Relaxed point defects in VAlB4 (P6/mmm)

Each is one defect in a periodic cell, named by the atoms that it adds and removes. Nearby atoms may have rearranged, and its site needn't be the most stable one. Unless it was free, the lattice is the bulk crystal's, which may come from another functional.

One interstitial H atom (Al4B16HV4, net moment 0.3 μB), relaxed in r2SCAN with the lattice free:
25
Lattice="2.9617 5.1271 0 -0.0016 -10.2533 -0.0001 -7.4026 -2.5645 -6.5684" pbc="T T T"
B -2.963 1.703 -4.951
B -4.445 -9.402 -4.936
B -2.966 -6.842 -4.936
B -4.445 -5.986 -4.948
B -4.444 -4.278 -4.945
B -2.965 -3.425 -4.948
B -2.961 -1.716 -4.939
B -4.445 -0.86 -4.897
Al -2.97 -5.129 -3.298
Al -1.489 -2.565 -3.313
Al -2.957 -0.01 -3.305
Al -1.476 2.554 -3.305
B -1.481 -9.405 -1.672
B -0.003 -6.841 -1.666
B -1.484 -5.987 -1.66
B -1.486 -4.278 -1.675
B -0.004 -3.423 -1.714
B -0.002 -1.711 -1.675
B -1.484 -0.861 -1.663
B -0.002 1.705 -1.663
V 1.441 -7.674 -0.021
V -0.003 -5.172 -0.021
H -0.004 -3.423 -0.021
V 1.512 -2.549 -0.021
V -0.002 -0.006 -0.021
